Relaxed structures from a DFT study of Sn substituting for Si at the (011) twin boundary in C54 TiSi2

They can include metastable forms and reference structures, such as a clean host or a free molecule. Learned potentials proposed many of the starting structures, and made any amorphous part.

A slab (Si127SnTi64), relaxed in r2SCAN with the first 40 atoms held:
192
Lattice="9.5577 5.9227 0 -9.5577 5.9227 0 0 0 36.36" pbc="T T F"
Si 0.636 0.672 14.702
Si -5.349 3.63 14.705
Si -0.57 3.63 14.705
Si 4.209 3.63 14.705
Si -4.143 6.595 14.702
Si 0.636 6.595 14.702
Si 5.415 6.595 14.702
Si -0.57 9.553 14.705
Si -2.964 2.669 15.547
Si 1.815 2.669 15.547
Si -6.527 5.633 15.548
Si -1.748 5.633 15.548
Si 3.031 5.633 15.548
Si 7.81 5.633 15.548
Si -2.964 8.592 15.547
Si 1.815 8.592 15.547
Ti -0.604 1.732 16.701
Ti -4.108 4.691 16.7
Ti 0.671 4.692 16.7
Ti 5.45 4.691 16.7
Ti -5.383 7.656 16.701
Ti -0.604 7.655 16.701
Ti 4.175 7.655 16.701
Ti 0.671 10.614 16.7
Si -2.963 2.673 17.856
Si 1.816 2.673 17.856
Si -6.526 5.635 17.856
Si -1.747 5.635 17.856
Si 3.032 5.635 17.856
Si 7.811 5.635 17.856
Si -2.963 8.596 17.856
Si 1.816 8.596 17.856
Si 0.637 0.671 18.694
Si -5.348 3.632 18.695
Si -0.569 3.632 18.695
Si 4.21 3.632 18.695
Si -4.142 6.594 18.694
Si 0.637 6.594 18.694
Si 5.416 6.594 18.694
Si -0.569 9.555 18.695
Sn -5.498 4.474 6.269
Si 4.427 3.101 6.484
Si -0.321 3.17 6.49
Si -0.221 9.008 6.527
Si -0.617 5.433 6.844
Si 4.091 5.352 6.926
Si 5.356 8.085 6.855
Si -0.713 11.261 6.948
Ti -2.856 4.297 7.718
Ti 1.809 4.287 7.721
Ti 6.552 4.282 7.745
Ti 3.009 7.445 7.737
Ti -1.838 1.468 7.754
Ti -6.425 7.178 7.823
Ti -1.787 7.337 7.815
Ti 1.705 10.244 7.844
Si 0.652 0.467 8.725
Si -4.082 6.314 8.743
Si 0.667 6.349 8.731
Si 5.431 6.365 8.692
Si -0.541 3.401 8.827
Si 4.198 3.375 8.813
Si -5.314 3.457 8.773
Si -0.62 9.323 8.844
Si 1.828 2.433 9.672
Si -1.715 5.368 9.736
Si 3.044 5.386 9.689
Si 7.798 5.388 9.705
Si -2.989 8.346 9.739
Si 1.795 8.356 9.744
Si -2.953 2.45 9.769
Si -6.542 5.338 9.788
Ti -0.566 1.485 10.713
Ti -4.134 4.463 10.74
Ti 0.656 4.465 10.721
Ti 5.411 4.472 10.721
Ti -5.349 7.393 10.693
Ti -0.561 7.402 10.716
Ti 4.213 7.418 10.702
Ti 0.625 10.406 10.724
Si -1.748 3.53 11.693
Si 3.019 3.524 11.671
Si -7.735 6.505 11.679
Si -2.94 6.496 11.669
Si 1.834 6.507 11.666
Si 6.602 6.497 11.683
Si 3.02 9.447 11.691
Si -1.763 9.452 11.68
Si 0.622 2.522 12.72
Si -5.338 5.482 12.723
Si -0.549 5.482 12.723
Si 4.221 5.474 12.724
Si -4.159 8.437 12.713
Si 0.625 8.44 12.721
Si 5.402 8.441 12.717
Si -0.561 11.403 12.727
Ti -1.747 1.594 13.675
Ti -2.966 4.554 13.672
Ti 1.815 4.554 13.669
Ti 6.59 4.55 13.671
Ti -6.529 7.518 13.669
Ti -1.748 7.518 13.668
Ti 3.032 7.51 13.672
Ti 1.813 10.476 13.676
Ti -1.744 1.596 19.73
Ti -2.967 4.557 19.727
Ti 1.813 4.557 19.727
Ti 6.591 4.556 19.727
Ti -6.523 7.518 19.729
Ti -1.744 7.518 19.729
Ti 3.034 7.518 19.729
Ti 1.813 10.479 19.727
Si 0.624 2.529 20.683
Si -5.334 5.488 20.682
Si -0.555 5.488 20.682
Si 4.223 5.487 20.681
Si -4.155 8.452 20.684
Si 0.624 8.452 20.683
Si 5.403 8.452 20.683
Si -0.555 11.411 20.682
Si -1.756 3.541 21.724
Si 3.023 3.54 21.724
Si -7.737 6.497 21.721
Si -2.958 6.497 21.721
Si 1.821 6.497 21.721
Si 6.6 6.497 21.721
Si -1.756 9.463 21.725
Si 3.023 9.463 21.725
Ti -0.562 1.498 22.678
Ti -4.153 4.46 22.681
Ti 0.626 4.46 22.681
Ti 5.405 4.46 22.681
Ti -5.341 7.421 22.679
Ti -0.562 7.42 22.678
Ti 4.217 7.421 22.678
Ti 0.626 10.383 22.681
Si -2.954 2.422 23.635
Si 1.825 2.422 23.635
Si -6.539 5.382 23.639
Si -1.76 5.382 23.639
Si 3.019 5.382 23.639
Si 7.798 5.382 23.639
Si -2.954 8.345 23.635
Si 1.825 8.345 23.635
Si 0.633 0.457 24.667
Si -5.336 3.437 24.684
Si -0.557 3.437 24.684
Si 4.222 3.437 24.684
Si -4.145 6.379 24.668
Si 0.633 6.379 24.668
Si 5.412 6.379 24.667
Si -0.557 9.36 24.684
Ti -1.743 1.41 25.631
Ti -6.522 7.332 25.631
Ti -1.743 7.332 25.631
Ti 3.036 7.332 25.631
Ti -2.955 4.339 25.655
Ti 1.824 4.34 25.654
Ti 6.603 4.34 25.654
Ti 1.824 10.262 25.654
Si 0.665 2.294 26.633
Si -5.355 5.305 26.633
Si -0.576 5.305 26.633
Si 4.203 5.305 26.632
Si -4.114 8.217 26.634
Si 0.665 8.217 26.633
Si 5.444 8.217 26.633
Si -0.576 11.227 26.632
Si -7.723 6.259 27.54
Si -2.945 6.259 27.54
Si 1.834 6.259 27.54
Si 6.613 6.259 27.54
Si -1.721 3.275 27.624
Si 3.057 3.275 27.624
Si -1.721 9.198 27.624
Si 3.057 9.198 27.624
Ti -0.564 1.225 28.611
Ti -4.158 4.274 28.557
Ti 0.621 4.274 28.557
Ti 5.399 4.274 28.558
Ti -5.343 7.148 28.611
Ti -0.564 7.148 28.611
Ti 4.215 7.148 28.611
Ti 0.62 10.197 28.557
Si -3.042 2.277 29.452
Si 1.737 2.277 29.452
Si -3.042 8.2 29.452
Si 1.737 8.2 29.452
Si -7.384 5.939 29.86
Si -2.605 5.939 29.86
Si 2.174 5.939 29.86
Si 6.954 5.938 29.86
